Relaxed structures from a DFT study of one Co atom on free-standing pristine monolayer InSe

They can include metastable forms and reference structures, such as a clean host or a free molecule. Learned potentials proposed many of the starting structures, and made any amorphous part.

A slab (CoIn32Se32, net moment 1 μB), relaxed in r2SCAN+rVV10:
65
Lattice="16.0297 0 0 -8.0149 13.8821 0 0 0 19" pbc="T T F"
Se -0.004 4.709 6.609
Se 2.007 1.149 6.69
Se 14.017 1.147 6.691
Se 8.012 4.632 6.731
Se 12.016 4.621 6.75
Se -2.014 8.118 6.724
Se 2.006 8.117 6.724
Se 6.009 8.103 6.748
Se 10.012 8.103 6.748
Se -4.008 11.575 6.743
Se -0.004 11.581 6.736
Se 4.001 11.575 6.749
Se 6.002 1.16 6.765
Se 10.022 1.16 6.764
Se 4.008 4.621 6.751
Se 8.011 11.595 6.76
In -0.003 2.393 7.879
In 3.975 2.302 8.015
In 8.013 2.327 8.023
In 12.05 2.301 8.014
In -1.989 5.795 7.978
In 1.981 5.794 7.977
In 6.014 5.784 8.02
In 10.01 5.784 8.02
In -4.009 9.263 8.018
In -0.004 9.264 8.003
In 4.001 9.26 8.02
In 8.011 9.275 8.003
In -6.002 12.747 8.022
In -2.005 12.721 8.03
In 1.996 12.722 8.031
In 5.997 12.747 8.025
In 0 2.289 10.668
In 3.948 2.279 10.811
In 8.016 2.321 10.804
In 12.084 2.278 10.809
In -1.988 5.763 10.767
In 1.98 5.76 10.766
In 6.012 5.776 10.805
In 10.013 5.774 10.806
In -4.007 9.246 10.802
In 3.995 9.241 10.804
In -0.005 9.251 10.791
In 8.012 9.261 10.789
In -2.011 12.72 10.817
In 1.997 12.719 10.818
In 5.985 12.745 10.814
In -6.002 12.755 10.813
Co 0.027 0.192 12.02
Se -0.005 4.553 12.026
Se 3.989 4.62 12.05
Se 6.005 1.166 12.062
Se 10.027 1.166 12.063
Se 8.012 4.627 12.091
Se 12.037 4.617 12.051
Se -1.999 8.07 12.057
Se 1.987 8.065 12.058
Se 6.014 8.1 12.073
Se 10.009 8.099 12.074
Se 3.995 11.544 12.081
Se -4.016 11.551 12.081
Se -0.008 11.555 12.086
Se 7.996 11.553 12.191
Se 2.156 1.098 12.391
Se 13.887 1.076 12.367

A slab (CoIn32Se32, net moment 3 μB), relaxed in r2SCAN+rVV10:
65
Lattice="16.0297 0 0 -8.0149 13.8821 0 0 0 19" pbc="T T F"
Se 14.026 1.274 6.609
Se 6.011 1.196 6.737
Se 0.006 4.683 6.727
Se 12.016 4.683 6.727
Se -2.004 8.147 6.742
Se 10.02 8.139 6.75
Se 4 11.594 6.693
Se 8.022 11.595 6.694
Se 2.007 1.185 6.756
Se 10.014 1.185 6.755
Se 4.01 4.667 6.753
Se 8.012 4.667 6.753
Se 2.001 8.139 6.751
Se 6.011 8.161 6.764
Se -4.015 11.607 6.771
Se 0.006 11.607 6.77
In 6.011 12.84 7.88
In 4.013 2.348 8.025
In 8.008 2.348 8.025
In -0.02 2.359 7.98
In 12.041 2.359 7.98
In -2.004 5.829 8.007
In 2.001 5.826 8.023
In 6.011 5.841 8.006
In 10.02 5.826 8.023
In -4.006 9.286 8.036
In -0.003 9.287 8.036
In 3.995 9.313 8.028
In 8.026 9.312 8.028
In -6.043 12.748 8.021
In 2.034 12.748 8.02
In -2.004 12.773 8.029
In 6.011 12.736 10.669
In -0.021 2.325 10.769
In 4.011 2.339 10.811
In 8.011 2.339 10.811
In 12.043 2.326 10.769
In -2.004 5.816 10.795
In 1.996 5.806 10.807
In 6.011 5.825 10.792
In 10.025 5.806 10.807
In -4.01 9.284 10.823
In 0 9.284 10.823
In 3.985 9.314 10.818
In 8.034 9.315 10.818
In -6.073 12.725 10.818
In 2.066 12.725 10.816
In -2.003 12.767 10.809
Se 14.025 1.116 12.029
Co 6.018 10.641 12.024
Se 1.986 1.185 12.055
Se 6.011 1.191 12.097
Se 10.036 1.184 12.055
Se -0.012 4.63 12.062
Se 12.033 4.631 12.061
Se 4.014 4.664 12.078
Se 8.008 4.663 12.078
Se -2.005 8.12 12.09
Se 2 8.108 12.085
Se 10.019 8.109 12.086
Se -4.014 11.613 12.068
Se 0.008 11.613 12.068
Se 6.007 8.12 12.19
Se 3.858 11.525 12.384
Se 8.168 11.528 12.391

A slab (CoIn32Se32, net moment 1 μB), relaxed in r2SCAN+rVV10:
65
Lattice="16.0297 0 0 -8.0149 13.8821 0 0 0 19" pbc="T T F"
Se 6.055 1.161 6.746
Se 10.034 1.161 6.746
Se 4.032 4.665 6.746
Se 12.057 4.665 6.746
Se 6.021 8.111 6.746
Se 10.067 8.111 6.746
Se 2.02 1.168 6.763
Se 14.068 1.167 6.764
Se 8.044 4.645 6.752
Se 0.029 4.653 6.768
Se -1.971 8.118 6.772
Se 2.03 8.118 6.772
Se -3.972 11.583 6.768
Se 0.029 11.583 6.772
Se 4.03 11.583 6.768
Se 8.044 11.602 6.764
In 0.029 2.343 8.026
In 4.046 2.337 7.978
In 8.044 2.335 8.03
In 12.043 2.337 7.978
In -1.976 5.808 8.044
In 2.035 5.807 8.044
In 6.043 5.801 8.03
In 10.045 5.801 8.03
In -3.975 9.269 8.044
In 4.033 9.269 8.044
In 8.044 9.263 7.978
In -5.972 12.738 8.026
In -1.969 12.742 8.044
In 2.028 12.742 8.044
In 6.031 12.738 8.026
In 0.029 9.273 8.053
In 8.044 2.33 10.823
In 0.03 2.389 10.821
In 4.097 2.367 10.769
In 11.992 2.366 10.77
In -1.98 5.808 10.835
In 2.039 5.807 10.835
In 6.039 5.804 10.822
In 10.05 5.803 10.823
In 8.044 9.204 10.769
In -3.977 9.265 10.835
In 0.029 9.273 10.843
In 4.035 9.265 10.836
In -5.932 12.715 10.82
In -1.967 12.746 10.835
In 2.025 12.746 10.836
In 5.99 12.714 10.821
Se 6.038 1.182 12.103
Se 10.051 1.181 12.103
Se 4.041 4.64 12.103
Se 8.044 4.646 12.091
Se 12.047 4.64 12.103
Se 0.029 4.657 12.13
Se -1.978 8.114 12.117
Se 2.036 8.114 12.117
Se 6.047 8.115 12.103
Se 10.041 8.115 12.103
Se -3.968 11.581 12.13
Se 0.029 11.59 12.117
Se 4.025 11.58 12.13
Se 2.105 1.217 12.214
Se 13.984 1.215 12.213
Se 8.043 11.504 12.213
Co 0.031 0.018 12.254

A slab (CoIn32Se32, net moment 3 μB), relaxed in r2SCAN+rVV10:
65
Lattice="16.0297 0 0 -8.0149 13.8821 0 0 0 19" pbc="T T F"
Se -0.002 4.709 6.615
Se 2.01 1.149 6.694
Se 14.017 1.149 6.695
Se 8.013 4.631 6.737
Se -2.011 8.118 6.731
Se 2.008 8.118 6.731
Se -0.002 11.581 6.743
Se 6.004 1.159 6.772
Se 10.024 1.16 6.772
Se 4.009 4.622 6.757
Se 12.017 4.622 6.757
Se 6.012 8.102 6.754
Se 10.014 8.102 6.754
Se -4.006 11.574 6.752
Se 4.003 11.574 6.752
Se 8.013 11.596 6.764
In -0.001 2.393 7.883
In 3.976 2.302 8.021
In 8.014 2.327 8.03
In 12.052 2.302 8.021
In -1.986 5.794 7.984
In 1.983 5.794 7.984
In 6.016 5.783 8.026
In 10.01 5.783 8.026
In -4.007 9.261 8.026
In -0.001 9.264 8.01
In 4.004 9.261 8.026
In 8.013 9.277 8.008
In -6.001 12.748 8.027
In -2.002 12.721 8.038
In 1.999 12.721 8.038
In 5.998 12.748 8.028
In -0.001 2.286 10.671
In 3.945 2.28 10.816
In 8.014 2.32 10.811
In 12.083 2.279 10.817
In -1.984 5.761 10.773
In 1.981 5.761 10.773
In 6.014 5.774 10.812
In 10.013 5.774 10.812
In -4.003 9.243 10.81
In 3.999 9.242 10.81
In -0.002 9.252 10.798
In 8.014 9.261 10.794
In -2.007 12.719 10.824
In 2.002 12.719 10.825
In 5.99 12.75 10.818
In -5.995 12.751 10.817
Co 0.001 0.189 12.022
Se -0.002 4.55 12.032
Se 6.002 1.166 12.069
Se 10.025 1.166 12.069
Se 3.99 4.619 12.057
Se 8.013 4.626 12.099
Se 12.037 4.619 12.057
Se -1.995 8.068 12.065
Se 1.991 8.067 12.065
Se 6.017 8.099 12.079
Se 10.01 8.099 12.079
Se -4.01 11.547 12.087
Se 4.004 11.546 12.087
Se -0.002 11.556 12.094
Se 8.011 11.553 12.193
Se 2.149 1.089 12.385
Se 13.879 1.085 12.385

A slab (CoIn32Se32, net moment 3 μB), relaxed in r2SCAN+rVV10:
65
Lattice="16.0297 0 0 -8.0149 13.8821 0 0 0 19" pbc="T T F"
Se 2.106 1.238 6.571
Se 7.996 11.437 6.57
Se 6.029 1.173 6.839
Se 10.035 1.16 6.833
Se 14.023 1.158 6.751
Se 8.028 4.619 6.805
Se 12.027 4.611 6.834
Se -2.016 8.117 6.818
Se 1.991 8.105 6.807
Se 10.013 8.073 6.839
Se -0.023 11.569 6.818
Se 0.003 4.607 6.927
Se 4.025 4.626 6.852
Se 6.02 8.082 6.852
Se 4.027 11.576 6.928
Se -4.126 11.636 6.993
In 0.101 2.207 7.998
In 6.155 12.69 7.998
In -6.271 12.874 7.977
In 3.985 2.287 8.093
In 8.034 2.325 8.108
In 12.06 2.291 8.104
In -2.034 5.81 8.113
In 2.036 5.809 8.113
In 6.041 5.766 8.111
In 10.018 5.761 8.108
In -4.031 9.246 8.116
In 4.002 9.213 8.113
In -0.008 9.259 8.104
In 8.026 9.286 8.093
In -2.008 12.75 8.115
In 1.967 12.738 8.113
Co 15.943 0.05 9.496
In 3.984 2.287 10.907
In 8.034 2.325 10.893
In 12.06 2.291 10.895
In -2.034 5.809 10.887
In 2.035 5.809 10.887
In 6.04 5.767 10.89
In 10.018 5.762 10.893
In -4.032 9.246 10.884
In 4.002 9.214 10.887
In -0.008 9.259 10.897
In 8.026 9.287 10.907
In -2.009 12.75 10.884
In 1.967 12.738 10.887
In 0.101 2.203 11.001
In 6.158 12.693 11
In -6.273 12.875 11.022
Se -4.127 11.637 12.005
Se 0.002 4.605 12.071
Se 4.024 4.626 12.148
Se 6.02 8.083 12.148
Se 4.028 11.577 12.07
Se 6.029 1.173 12.161
Se 10.035 1.16 12.167
Se 14.022 1.159 12.249
Se 8.028 4.62 12.195
Se 12.028 4.611 12.166
Se -2.016 8.117 12.182
Se 1.991 8.105 12.192
Se 10.013 8.074 12.161
Se -0.023 11.569 12.182
Se 2.107 1.237 12.43
Se 7.996 11.438 12.43

A slab (CoIn32Se32, net moment 3 μB), relaxed in r2SCAN+rVV10:
65
Lattice="16.0297 0 0 -8.0149 13.8821 0 0 0 19" pbc="T T F"
Se 14.025 1.157 6.567
Se 6.01 1.158 6.838
Se 4.012 4.631 6.822
Se 8.007 4.631 6.821
Se -2.005 8.095 6.83
Se 2.003 8.098 6.837
Se 6.009 8.092 6.821
Se 10.017 8.098 6.836
Se -4.012 11.571 6.831
Se 0.001 11.571 6.83
Se 1.991 1.171 6.863
Se 10.029 1.171 6.863
Se 0.005 4.611 6.862
Se 12.015 4.611 6.862
Se 4.023 11.572 6.862
Se 7.996 11.572 6.863
In -0.097 2.259 8.057
In 4.011 2.327 8.112
In 8.01 2.328 8.111
In 12.117 2.259 8.057
In -2.004 5.782 8.114
In 2.015 5.782 8.111
In 6.01 5.785 8.107
In 10.003 5.781 8.11
In 4.015 9.245 8.111
In 8.004 9.245 8.109
In -4.006 9.257 8.108
In -0.004 9.257 8.107
In -6.016 12.728 8.115
In -2.005 12.722 8.109
In 2.005 12.727 8.115
In 6.009 12.836 8.056
Co 14.026 1.157 9.5
In -0.098 2.258 10.945
In 4.01 2.327 10.893
In 8.009 2.327 10.893
In 12.117 2.259 10.943
In -2.004 5.781 10.888
In 2.016 5.782 10.893
In 6.01 5.785 10.898
In 10.004 5.782 10.891
In 4.015 9.245 10.892
In 8.004 9.245 10.891
In -4.006 9.257 10.897
In -0.005 9.258 10.896
In -6.014 12.728 10.888
In -2.004 12.722 10.898
In 2.006 12.727 10.888
In 6.012 12.836 10.944
Se 1.99 1.171 12.14
Se 10.03 1.171 12.139
Se 0.005 4.61 12.14
Se 12.015 4.611 12.138
Se 4.026 11.573 12.139
Se 7.996 11.572 12.139
Se 6.01 1.159 12.168
Se 4.012 4.631 12.183
Se 8.009 4.631 12.183
Se -2.005 8.094 12.173
Se 2.003 8.098 12.167
Se 6.01 8.093 12.182
Se 10.016 8.098 12.166
Se -4.012 11.571 12.174
Se 0.004 11.571 12.175
Se 14.024 1.157 12.433

A slab (CoIn32Se32, net moment 3 μB), relaxed in r2SCAN+rVV10:
65
Lattice="16.0297 0 0 -8.0149 13.8821 0 0 0 19" pbc="T T F"
Se 2.003 1.159 6.363
Se 9.978 1.144 7.087
Se 14.031 1.155 7.107
Se -0.027 4.543 7.149
Se 7.982 4.611 7.056
Se 11.986 4.618 7.066
Se -2.04 8.08 7.113
Se 1.964 8.077 7.077
Se 5.977 8.074 7.084
Se 9.99 8.075 7.064
Se -0.041 11.55 7.076
Se 3.963 11.547 7.067
Se 8.013 11.578 7.108
Se 5.917 1.152 7.169
Se 3.953 4.552 7.169
Se -4.096 11.592 7.15
In 0.25 2.089 8.194
In 3.657 2.113 8.22
In -6.084 13.059 8.194
In 12.003 2.308 8.34
In 9.979 5.765 8.346
In 3.97 9.235 8.348
In 7.997 9.244 8.339
In 1.964 12.707 8.35
In 5.973 12.707 8.324
In 7.965 2.313 8.354
In -2.037 5.74 8.36
In 5.983 5.746 8.352
In 1.953 5.77 8.363
In -0.027 9.243 8.363
In -4.065 9.252 8.36
In -2.043 12.694 8.364
Co 1.856 1.075 10.071
In 7.996 2.322 11.131
In 11.965 2.325 11.119
In -2.067 5.789 11.141
In 1.968 5.813 11.136
In 6.007 5.769 11.129
In 9.979 5.765 11.139
In -4.038 9.202 11.14
In 7.992 9.203 11.118
In 3.987 9.255 11.137
In -1.999 12.685 11.137
In 1.991 12.712 11.138
In 6.007 12.727 11.096
In 3.888 2.248 11.183
In 0.002 2.394 11.243
In -0.013 9.252 11.153
In -5.943 12.692 11.243
Se 9.985 1.146 12.412
Se 5.964 1.152 12.357
Se 13.993 1.175 12.36
Se 3.977 4.595 12.356
Se 7.986 4.615 12.439
Se 11.978 4.618 12.429
Se -2.024 8.09 12.426
Se 1.993 8.107 12.441
Se 5.983 8.079 12.412
Se 9.985 8.07 12.429
Se 8.011 11.535 12.358
Se 0 11.56 12.444
Se 4.016 11.576 12.406
Se -0.046 4.692 12.452
Se -3.977 11.501 12.451
Se 1.934 1.12 12.637

A slab (CoIn32Se32, net moment 3 μB), relaxed in r2SCAN+rVV10:
65
Lattice="16.0297 0 0 -8.0149 13.8821 0 0 0 19" pbc="T T F"
Se 8.012 11.571 6.363
Se 1.995 1.155 7.112
Se 6.017 1.195 7.069
Se 10.009 1.195 7.069
Se 14.03 1.155 7.113
Se -0.002 4.679 7.069
Se 4.011 4.67 7.089
Se 8.013 4.665 7.063
Se 12.015 4.67 7.089
Se -2.006 8.143 7.083
Se 2.002 8.143 7.082
Se -0.002 11.612 7.118
Se 6.048 8.182 7.169
Se 9.978 8.182 7.169
Se -4.071 11.636 7.15
Se 4.067 11.636 7.15
In 8.013 9.658 8.217
In -6.336 12.62 8.197
In 6.332 12.62 8.197
In 4.008 2.335 8.344
In 12.017 2.336 8.344
In -0.002 2.358 8.327
In 8.013 2.358 8.352
In -2.006 5.827 8.354
In 2.002 5.827 8.354
In 6.029 5.829 8.357
In 9.996 5.829 8.357
In -4 9.308 8.366
In -0.002 9.287 8.368
In 3.996 9.308 8.365
In -2.031 12.779 8.364
In 2.027 12.779 8.364
Co 8.013 11.733 10.074
In -0.002 2.319 11.1
In 4.042 2.36 11.123
In 8.013 2.358 11.145
In 11.983 2.36 11.123
In -1.997 5.801 11.144
In 1.993 5.802 11.144
In 6.021 5.797 11.134
In 10.004 5.797 11.135
In -3.97 9.273 11.138
In 3.966 9.273 11.138
In -1.974 12.78 11.144
In 1.969 12.78 11.144
In -0.002 9.27 11.158
In 8.013 9.389 11.181
In -5.947 12.681 11.244
In 5.943 12.681 11.243
Se 2.031 1.175 12.36
Se 6.019 1.201 12.435
Se 10.006 1.201 12.435
Se 13.994 1.175 12.359
Se -0.002 4.617 12.414
Se 4.01 4.662 12.418
Se 8.013 4.66 12.443
Se 12.016 4.662 12.419
Se -1.996 8.104 12.445
Se 1.992 8.104 12.445
Se 6.026 8.143 12.359
Se 10 8.143 12.36
Se -0.002 11.593 12.43
Se -3.933 11.577 12.456
Se 3.929 11.577 12.455
Se 8.013 11.646 12.637

A slab (CoIn32Se32, net moment 3 μB), relaxed in r2SCAN+rVV10:
65
Lattice="16.0297 0 0 -8.0149 13.8821 0 0 0 19" pbc="T T F"
Se 1.935 1.12 6.364
Se -0.048 4.691 6.547
Se -3.978 11.499 6.548
Se 5.964 1.149 6.641
Se 9.985 1.145 6.586
Se 13.993 1.174 6.639
Se 3.976 4.594 6.642
Se 7.985 4.612 6.558
Se 11.977 4.616 6.569
Se -2.025 8.088 6.572
Se 1.991 8.105 6.557
Se 5.982 8.078 6.584
Se 9.984 8.068 6.569
Se 8.011 11.535 6.64
Se -0.002 11.558 6.556
Se 4.014 11.575 6.591
In 3.89 2.248 7.815
In 0.002 2.393 7.757
In -0.014 9.249 7.845
In -5.943 12.691 7.757
In 7.996 2.32 7.868
In 11.964 2.323 7.879
In -2.069 5.788 7.859
In 1.967 5.811 7.863
In 6.005 5.768 7.867
In 9.977 5.762 7.859
In -4.039 9.2 7.859
In 7.991 9.202 7.879
In 3.986 9.254 7.859
In -2.001 12.683 7.863
In 1.989 12.71 7.859
In 6.005 12.725 7.901
Co 1.859 1.076 8.928
In 7.964 2.311 10.645
In -2.038 5.739 10.639
In 5.981 5.745 10.644
In 1.952 5.768 10.635
In -0.029 9.241 10.635
In 3.969 9.234 10.648
In -4.066 9.25 10.639
In -2.045 12.692 10.636
In 1.964 12.705 10.648
In 12.002 2.307 10.658
In 9.978 5.763 10.652
In 7.996 9.243 10.658
In 5.972 12.705 10.674
In 0.251 2.088 10.805
In 3.655 2.113 10.779
In -6.083 13.059 10.804
Se 5.915 1.15 11.83
Se 3.952 4.551 11.829
Se -4.098 11.59 11.85
Se 9.977 1.143 11.911
Se 14.031 1.154 11.89
Se -0.028 4.541 11.85
Se 7.98 4.609 11.942
Se 11.984 4.617 11.933
Se -2.042 8.078 11.887
Se 1.963 8.076 11.921
Se 5.976 8.073 11.913
Se 9.988 8.073 11.934
Se -0.042 11.548 11.922
Se 3.962 11.545 11.93
Se 8.012 11.577 11.889
Se 2.002 1.158 12.636
